Relaxed structures from a DFT study of an adlayer of CoCp on Co/Si-terminated CoSi(100)

They can include metastable forms and reference structures, such as a clean host or a free molecule. Learned potentials proposed many of the starting structures, and made any amorphous part.

A slab (C40Co72H40Si64, net moment 5.4 μB), relaxed in rev-vdW-DF2 with the first 64 atoms held:
216
Lattice="12.4992 0 0 0 12.4992 0 0 0 27.5" pbc="T T F"
Co 0 2.219 6
Co 6.25 2.219 6
Co 3.125 5.344 6
Co 9.374 5.344 6
Co 0 8.469 6
Co 6.25 8.469 6
Co 3.125 11.594 6
Co 9.374 11.594 6
Si 0.983 0 6.055
Si 7.232 0 6.055
Si 4.107 3.125 6.055
Si 10.357 3.125 6.055
Si 0.983 6.25 6.055
Si 7.232 6.25 6.055
Si 4.107 9.374 6.055
Si 10.357 9.374 6.055
Si 4.687 0.58 6.874
Si 10.937 0.58 6.874
Co 2.468 1.562 6.929
Co 8.718 1.562 6.929
Si 1.562 3.704 6.874
Si 7.812 3.704 6.874
Co 5.593 4.687 6.929
Co 11.842 4.687 6.929
Si 4.687 6.829 6.874
Si 10.937 6.829 6.874
Co 2.468 7.812 6.929
Co 8.718 7.812 6.929
Si 1.562 9.954 6.874
Si 7.812 9.954 6.874
Co 5.593 10.937 6.929
Co 11.842 10.937 6.929
Co 4.687 2.468 8.21
Co 10.937 2.468 8.21
Co 1.562 5.593 8.21
Co 7.812 5.593 8.21
Co 4.687 8.718 8.21
Co 10.937 8.718 8.21
Co 1.562 11.842 8.21
Co 7.812 11.842 8.21
Si 0.58 1.562 8.264
Si 6.829 1.562 8.264
Si 3.704 4.687 8.264
Si 9.954 4.687 8.264
Si 0.58 7.812 8.264
Si 6.829 7.812 8.264
Si 3.704 10.937 8.264
Si 9.954 10.937 8.264
Co 5.344 0 9.138
Co 11.594 0 9.138
Si 3.125 0.983 9.084
Si 9.374 0.983 9.084
Co 2.219 3.125 9.138
Co 8.469 3.125 9.138
Si 0 4.107 9.084
Si 6.25 4.107 9.084
Co 5.344 6.25 9.138
Co 11.594 6.25 9.138
Si 3.125 7.232 9.084
Si 9.374 7.232 9.084
Co 2.219 9.374 9.138
Co 8.469 9.374 9.138
Si 0 10.357 9.084
Si 6.25 10.357 9.084
Co 0.018 2.207 10.429
Co 6.272 2.229 10.434
Co 3.145 5.332 10.423
Co 9.392 5.338 10.416
Co 0.019 8.465 10.408
Co 6.274 8.47 10.411
Co 3.142 11.599 10.418
Co 9.386 11.606 10.432
Si 0.989 0.004 10.499
Si 7.235 0.006 10.506
Si 4.114 3.119 10.506
Si 10.367 3.123 10.5
Si 0.987 6.235 10.471
Si 7.249 6.245 10.493
Si 4.114 9.384 10.458
Si 10.359 9.383 10.468
Si 4.695 0.556 11.318
Si 10.971 0.574 11.323
Co 8.73 1.574 11.335
Si 1.577 3.66 11.323
Si 7.841 3.702 11.341
Co 5.61 4.686 11.339
Co 11.854 4.662 11.314
Si 4.71 6.809 11.287
Si 10.926 6.789 11.303
Co 2.483 7.809 11.29
Co 8.734 7.81 11.32
Si 1.576 9.927 11.301
Si 7.826 9.957 11.312
Co 5.607 10.921 11.309
Co 11.838 10.933 11.32
Co 2.475 1.544 11.364
Co 10.97 8.697 12.546
Co 4.727 2.447 12.618
Co 10.988 2.467 12.629
Co 1.582 5.56 12.566
Co 7.875 5.598 12.598
Co 4.694 8.714 12.551
Co 1.608 11.778 12.58
Co 7.847 11.845 12.643
Si 0.568 7.802 12.704
Si 6.821 7.82 12.732
Si 6.854 1.609 12.791
Si 3.703 4.675 12.792
Si 3.724 10.881 12.81
Si 9.962 10.938 12.813
Si 0.604 1.532 12.892
Si 9.997 4.72 12.884
Co 11.632 6.21 13.437
Si 3.221 7.143 13.409
Si 6.242 10.229 13.45
Si 3.237 0.843 13.524
Si 9.482 0.885 13.451
Co 2.212 3.025 13.546
Si 0.083 4.047 13.49
Si 6.335 4.058 13.536
Co 5.319 6.211 13.496
Co 2.176 9.272 13.516
Co 8.397 9.369 13.485
Si 0.029 10.267 13.466
Co 5.384 12.449 13.467
Co 11.596 12.414 13.529
Co 8.489 3.134 13.586
Si 9.562 7.236 13.604
Co 1.41 7.143 14.639
Co 7.675 7.169 14.697
Co 10.611 9.845 14.703
Co 1.42 0.487 14.801
Co 7.78 1.163 14.805
Co 4.483 3.987 14.79
Co 10.91 4.012 14.945
H 8.606 3.81 15.146
Co 6.843 11.447 15.188
H 1.707 3.173 15.346
H 4.87 6.518 15.313
H 2.201 9.764 15.258
H 10.738 1.906 15.406
H 11.163 0.01 15.577
C 5.905 6.767 15.619
H 5.854 8.992 15.629
C 2.728 3.486 15.657
H 0.539 5.311 15.682
C 2.091 8.735 15.726
C 8.693 2.798 15.762
C 12.213 0.115 15.871
H 2.516 5.721 15.911
C 6.351 8.081 15.926
H 3.819 1.55 15.97
H 6.864 4.792 15.973
H 10.574 6.198 16.012
H 12.339 8.559 16.001
H 9.272 10.312 16.009
H 0.333 10.478 15.971
H 4.242 12.162 16.005
H 6.108 1.623 16.076
C 10.079 2.394 16.126
C 3.773 2.613 16.137
C 3.073 4.803 16.093
C 6.915 5.861 16.092
C 0.59 11.515 16.128
C 0.844 8.252 16.294
C 6.28 0.584 16.369
C 0.376 1.292 16.355
H 0.003 2.309 16.353
C 12.332 4.865 16.384
C 5.263 12.062 16.359
H 4.181 8.5 16.511
C 7.602 7.986 16.595
C 3.126 8.31 16.645
C 11.045 5.452 16.654
C 7.938 6.606 16.712
C 10.186 10.166 16.658
C 1.766 11.985 16.747
C 1.617 0.886 16.916
C 4.671 3.371 16.919
C 4.248 4.72 16.879
H 10.309 7.915 16.908
C 7.459 0.025 16.972
H 8.209 8.803 16.957
C 5.81 10.909 16.991
C 8.081 3.064 17.057
H 2.586 11.363 17.1
H 8.373 0.545 17.235
H 7.114 3.514 17.211
H 8.823 6.196 17.17
H 5.26 10.008 17.23
C 10.438 8.902 17.338
C 7.161 11.179 17.33
H 2.303 1.536 17.445
H 4.727 5.551 17.385
C 10.161 2.262 17.512
H 5.486 2.967 17.506
C 1.146 7.569 17.496
H 10.306 12.258 17.517
C 0.29 4.275 17.62
C 10.464 11.193 17.648
C 2.541 7.63 17.712
H 1.251 3.791 17.779
H 7.843 10.523 17.862
C 10.741 5.198 18.009
H 11.011 1.882 18.071
C 8.939 2.702 18.077
H 0.421 7.062 18.126
H 3.071 7.176 18.549
C 11.818 4.484 18.589
H 9.845 5.488 18.554
C 10.934 9.166 18.597
C 10.94 10.592 18.793
H 8.713 2.753 19.142
H 11.268 8.424 19.32
H 11.86 4.138 19.622
H 11.265 11.106 19.696

A slab (C40Co72H40Si64, net moment 2.6 μB), relaxed in rev-vdW-DF2 with the first 64 atoms held:
216
Lattice="12.4992 0 0 0 12.4992 0 0 0 27.5" pbc="T T F"
Co 0 2.219 6
Co 6.25 2.219 6
Co 3.125 5.344 6
Co 9.374 5.344 6
Co 0 8.469 6
Co 6.25 8.469 6
Co 3.125 11.594 6
Co 9.374 11.594 6
Si 0.983 0 6.055
Si 7.232 0 6.055
Si 4.107 3.125 6.055
Si 10.357 3.125 6.055
Si 0.983 6.25 6.055
Si 7.232 6.25 6.055
Si 4.107 9.374 6.055
Si 10.357 9.374 6.055
Si 4.687 0.58 6.874
Si 10.937 0.58 6.874
Co 2.468 1.562 6.929
Co 8.718 1.562 6.929
Si 1.562 3.704 6.874
Si 7.812 3.704 6.874
Co 5.593 4.687 6.929
Co 11.842 4.687 6.929
Si 4.687 6.829 6.874
Si 10.937 6.829 6.874
Co 2.468 7.812 6.929
Co 8.718 7.812 6.929
Si 1.562 9.954 6.874
Si 7.812 9.954 6.874
Co 5.593 10.937 6.929
Co 11.842 10.937 6.929
Co 4.687 2.468 8.21
Co 10.937 2.468 8.21
Co 1.562 5.593 8.21
Co 7.812 5.593 8.21
Co 4.687 8.718 8.21
Co 10.937 8.718 8.21
Co 1.562 11.842 8.21
Co 7.812 11.842 8.21
Si 0.58 1.562 8.264
Si 6.829 1.562 8.264
Si 3.704 4.687 8.264
Si 9.954 4.687 8.264
Si 0.58 7.812 8.264
Si 6.829 7.812 8.264
Si 3.704 10.937 8.264
Si 9.954 10.937 8.264
Co 5.344 0 9.138
Co 11.594 0 9.138
Si 3.125 0.983 9.084
Si 9.374 0.983 9.084
Co 2.219 3.125 9.138
Co 8.469 3.125 9.138
Si 0 4.107 9.084
Si 6.25 4.107 9.084
Co 5.344 6.25 9.138
Co 11.594 6.25 9.138
Si 3.125 7.232 9.084
Si 9.374 7.232 9.084
Co 2.219 9.374 9.138
Co 8.469 9.374 9.138
Si 0 10.357 9.084
Si 6.25 10.357 9.084
Co 0.036 2.214 10.409
Co 6.255 2.227 10.423
Co 3.138 5.334 10.419
Co 9.394 5.35 10.424
Co 0.02 8.452 10.43
Co 6.265 8.466 10.413
Co 3.144 11.6 10.427
Co 9.399 11.591 10.414
Si 7.235 0.006 10.471
Si 4.107 3.117 10.501
Si 10.374 3.121 10.476
Si 0.99 6.242 10.479
Si 7.24 6.245 10.487
Si 4.114 9.392 10.477
Si 10.367 9.36 10.487
Si 0.998 12.498 10.513
Si 4.699 0.546 11.339
Si 10.979 0.562 11.293
Co 8.723 1.577 11.295
Si 1.576 3.667 11.32
Si 7.82 3.701 11.307
Co 5.594 4.697 11.335
Co 11.854 4.672 11.32
Si 4.696 6.823 11.284
Si 10.958 6.793 11.336
Co 2.481 7.811 11.299
Co 8.73 7.795 11.328
Si 1.576 9.931 11.329
Si 7.809 9.929 11.322
Co 5.607 10.919 11.326
Co 11.875 10.916 11.304
Co 2.477 1.546 11.375
Co 7.838 11.836 12.545
Co 10.997 2.434 12.569
Co 4.707 2.463 12.618
Co 1.587 5.568 12.587
Co 7.844 5.577 12.596
Co 4.731 8.727 12.58
Co 10.959 8.68 12.6
Co 1.623 11.794 12.624
Si 6.829 1.589 12.733
Si 6.818 7.827 12.734
Si 9.954 10.948 12.683
Si 3.688 4.659 12.765
Si 9.964 4.654 12.781
Si 0.548 7.794 12.769
Si 3.763 10.889 12.85
Si 0.611 1.497 12.905
Si 9.471 0.885 13.421
Si 3.218 7.179 13.403
Si 3.265 0.848 13.536
Co 8.454 3.097 13.514
Si 0.091 3.988 13.465
Si 6.319 4.006 13.508
Co 5.307 6.176 13.496
Si 9.467 7.073 13.511
Co 8.492 9.224 13.486
Co 2.193 9.296 13.512
Si 0.026 10.29 13.523
Co 5.425 12.448 13.491
Co 11.559 12.431 13.477
Co 2.195 3.021 13.557
Co 11.606 6.122 13.58
Si 6.337 10.355 13.598
Co 7.701 1.043 14.698
Co 1.444 7.17 14.691
Co 10.563 10.354 14.732
Co 10.81 3.987 14.771
Co 4.482 4.061 14.802
Co 7.554 7.175 14.781
Co 1.479 0.625 14.875
H 8.491 3.7 15.022
H 4.803 6.164 15.12
H 8.049 8.879 15.082
H 8.34 11.761 15.114
H 10.83 1.988 15.318
H 1.72 3.168 15.284
H 11.989 6.348 15.341
C 8.952 9.539 15.448
H 2.429 9.614 15.415
C 5.807 6.594 15.48
H 5.341 8.765 15.486
H 11.284 0.181 15.639
C 8.675 2.621 15.564
C 2.728 3.542 15.607
Co 6.777 11.551 15.705
H 4.022 12.122 15.685
H 2.417 5.771 15.794
H 12.362 8.803 15.799
C 11.565 5.411 15.89
C 5.931 7.95 15.887
C 2.106 8.658 15.914
C 8.696 10.886 15.873
C 12.305 0.27 16
H 3.836 1.657 16.022
C 10.074 2.392 16.002
C 2.989 4.875 16.048
H 9.42 5.989 16.034
H 0.51 10.644 15.975
H 6.986 4.773 16.103
C 3.77 2.72 16.166
C 6.834 5.839 16.173
H 10.392 7.97 16.22
C 10.066 9.006 16.196
C 0.704 11.678 16.209
H 5.818 1.558 16.309
C 0.736 8.391 16.297
C 4.902 12.012 16.306
C 0.455 1.447 16.483
H 0.062 2.46 16.497
C 10.274 5.545 16.529
C 5.833 0.543 16.675
C 9.784 11.236 16.722
C 7.946 2.752 16.806
H 0.998 4.661 16.833
C 6.986 8.021 16.831
H 6.92 3.08 16.863
C 4.094 4.848 16.932
C 12.443 4.866 16.929
C 10.592 10.089 16.95
C 1.854 12.151 16.874
C 4.577 3.524 17.007
C 7.525 6.731 17.023
C 2.918 8.098 16.986
H 4.001 8.067 17.016
H 4.685 9.9 17.03
C 5.249 10.824 17.034
C 1.696 1.046 17.052
H 9.956 12.228 17.137
H 2.67 11.536 17.239
H 7.369 8.924 17.287
C 10.088 2.258 17.395
H 4.506 5.706 17.455
C 0.737 7.723 17.538
H 2.373 1.697 17.592
H 11.469 10.052 17.592
C 6.766 12.47 17.584
H 5.367 3.183 17.668
H 8.343 6.501 17.694
C 6.391 11.109 17.804
C 8.789 2.502 17.883
C 10.381 5.143 17.861
H 7.629 0.466 18.013
H 10.948 1.999 18.008
C 2.08 7.556 17.954
C 11.717 4.721 18.096
H 12.354 7.367 18.066
H 6.913 10.427 18.471
H 9.577 5.103 18.594
H 8.494 2.506 18.934
H 2.405 7.034 18.854
H 12.104 4.319 19.033

A slab (C40Co72H40Si64, net moment 5.7 μB), relaxed in rev-vdW-DF2 with the first 64 atoms held:
216
Lattice="12.4992 0 0 0 12.4992 0 0 0 27.5" pbc="T T F"
Co 0 2.219 6
Co 6.25 2.219 6
Co 3.125 5.344 6
Co 9.374 5.344 6
Co 0 8.469 6
Co 6.25 8.469 6
Co 3.125 11.594 6
Co 9.374 11.594 6
Si 0.983 0 6.055
Si 7.232 0 6.055
Si 4.107 3.125 6.055
Si 10.357 3.125 6.055
Si 0.983 6.25 6.055
Si 7.232 6.25 6.055
Si 4.107 9.374 6.055
Si 10.357 9.374 6.055
Si 4.687 0.58 6.874
Si 10.937 0.58 6.874
Co 2.468 1.562 6.929
Co 8.718 1.562 6.929
Si 1.562 3.704 6.874
Si 7.812 3.704 6.874
Co 5.593 4.687 6.929
Co 11.842 4.687 6.929
Si 4.687 6.829 6.874
Si 10.937 6.829 6.874
Co 2.468 7.812 6.929
Co 8.718 7.812 6.929
Si 1.562 9.954 6.874
Si 7.812 9.954 6.874
Co 5.593 10.937 6.929
Co 11.842 10.937 6.929
Co 4.687 2.468 8.21
Co 10.937 2.468 8.21
Co 1.562 5.593 8.21
Co 7.812 5.593 8.21
Co 4.687 8.718 8.21
Co 10.937 8.718 8.21
Co 1.562 11.842 8.21
Co 7.812 11.842 8.21
Si 0.58 1.562 8.264
Si 6.829 1.562 8.264
Si 3.704 4.687 8.264
Si 9.954 4.687 8.264
Si 0.58 7.812 8.264
Si 6.829 7.812 8.264
Si 3.704 10.937 8.264
Si 9.954 10.937 8.264
Co 5.344 0 9.138
Co 11.594 0 9.138
Si 3.125 0.983 9.084
Si 9.374 0.983 9.084
Co 2.219 3.125 9.138
Co 8.469 3.125 9.138
Si 0 4.107 9.084
Si 6.25 4.107 9.084
Co 5.344 6.25 9.138
Co 11.594 6.25 9.138
Si 3.125 7.232 9.084
Si 9.374 7.232 9.084
Co 2.219 9.374 9.138
Co 8.469 9.374 9.138
Si 0 10.357 9.084
Si 6.25 10.357 9.084
Co 0.018 2.207 10.416
Co 6.256 2.223 10.418
Co 3.139 5.336 10.418
Co 9.399 5.352 10.418
Co 0.017 8.464 10.421
Co 6.274 8.475 10.419
Co 3.141 11.592 10.421
Co 9.388 11.595 10.435
Si 4.103 3.122 10.492
Si 10.369 3.118 10.489
Si 0.986 6.245 10.472
Si 7.247 6.256 10.49
Si 4.118 9.387 10.474
Si 10.36 9.372 10.498
Si 0.988 12.494 10.509
Si 7.234 12.493 10.491
Si 4.681 0.56 11.307
Si 10.97 0.56 11.314
Co 8.727 1.565 11.305
Si 1.564 3.654 11.322
Si 7.828 3.705 11.292
Co 5.595 4.697 11.324
Co 11.859 4.655 11.306
Si 4.711 6.824 11.284
Si 10.946 6.805 11.311
Co 2.49 7.808 11.294
Co 8.726 7.813 11.35
Si 1.576 9.925 11.319
Si 7.82 9.934 11.338
Co 5.604 10.932 11.335
Co 11.855 10.924 11.325
Co 2.466 1.543 11.36
Co 10.988 2.44 12.604
Co 4.699 2.456 12.6
Co 1.576 5.559 12.561
Co 7.862 5.571 12.58
Co 4.735 8.724 12.58
Co 10.97 8.694 12.604
Co 1.625 11.785 12.608
Co 7.823 11.815 12.615
Si 6.821 1.599 12.706
Si 3.679 4.671 12.741
Si 9.994 4.673 12.825
Si 0.566 7.801 12.755
Si 6.838 7.825 12.795
Si 3.746 10.89 12.833
Si 9.948 10.925 12.786
Si 0.605 1.51 12.911
Si 9.434 0.873 13.441
Co 11.619 6.167 13.437
Si 3.245 7.166 13.401
Si 3.237 0.858 13.519
Co 8.476 3.09 13.485
Si 0.08 4.03 13.496
Si 6.301 4.011 13.484
Co 5.321 6.185 13.498
Si 9.516 7.111 13.546
Co 2.206 9.275 13.507
Si 0.069 10.275 13.506
Si 6.264 10.295 13.542
Co 11.558 12.427 13.521
Co 5.398 12.491 13.502
Co 2.198 3.026 13.557
Co 8.45 9.277 13.559
Co 1.467 7.074 14.644
Co 7.592 1.042 14.721
Co 1.466 0.552 14.848
Co 4.424 4.095 14.77
Co 7.648 7.018 14.757
Co 10.692 10.248 14.778
Co 10.857 3.974 14.898
H 8.507 3.704 14.997
H 4.838 6.279 15.16
H 10.874 2.028 15.334
H 7.999 9.371 15.278
C 8.719 2.6 15.446
H 1.742 3.066 15.35
H 2.275 9.554 15.414
Co 6.368 11.634 15.439
C 5.891 6.516 15.525
H 11.236 0.16 15.557
C 9.003 9.726 15.631
C 2.719 3.504 15.657
H 5.706 8.716 15.745
H 0.171 5.524 15.762
H 12.315 8.475 15.768
H 8.665 11.951 15.778
H 3.821 0.024 15.927
C 12.269 0.213 15.906
H 6.878 4.527 15.902
H 2.179 5.672 15.933
C 2.06 8.565 15.908
H 4.024 1.716 16.035
C 10.06 2.37 15.992
C 6.225 7.809 16.019
H 0.428 10.562 15.969
C 2.88 4.853 16.09
C 6.871 5.595 16.052
H 10.079 5.923 16.143
H 10.123 7.828 16.148
H 4.253 9.947 16.148
C 9.235 11.066 16.081
C 3.846 2.764 16.186
C 10.021 8.902 16.249
C 0.633 11.6 16.179
C 0.723 8.146 16.27
C 0.427 1.379 16.406
H 0.044 2.392 16.406
C 12.051 4.892 16.404
C 4.679 12.105 16.43
C 7.806 2.359 16.525
H 6.785 2.715 16.504
C 4.901 10.704 16.568
C 10.71 5.282 16.756
C 7.378 7.67 16.84
C 4.031 4.929 16.902
C 7.762 6.314 16.864
C 1.762 12.057 16.876
C 1.651 0.964 17.001
C 4.628 3.65 16.966
C 2.921 8.089 16.977
H 3.999 8.195 17.033
C 10.281 11.035 17.033
C 5.721 0.281 17.128
C 10.772 9.721 17.126
H 5.792 1.343 17.287
C 9.913 1.989 17.346
H 2.547 11.423 17.271
H 4.399 5.823 17.393
H 8.582 5.908 17.431
H 7.912 8.452 17.364
C 6.067 10.527 17.362
H 2.347 1.611 17.525
C 0.789 7.472 17.511
H 5.502 3.42 17.566
C 0.117 4.271 17.586
H 10.666 11.893 17.576
C 8.555 1.983 17.672
H 1.141 3.926 17.696
H 11.611 9.404 17.737
H 6.478 9.59 17.702
C 6.586 11.799 17.68
C 2.134 7.457 17.939
H 10.723 1.707 18.015
H 12.449 7.006 18.027
C 10.471 4.867 18.079
H 7.501 11.991 18.233
C 11.655 4.264 18.582
H 8.14 1.747 18.653
H 9.548 4.946 18.651
H 2.503 6.975 18.844
H 11.772 3.848 19.582
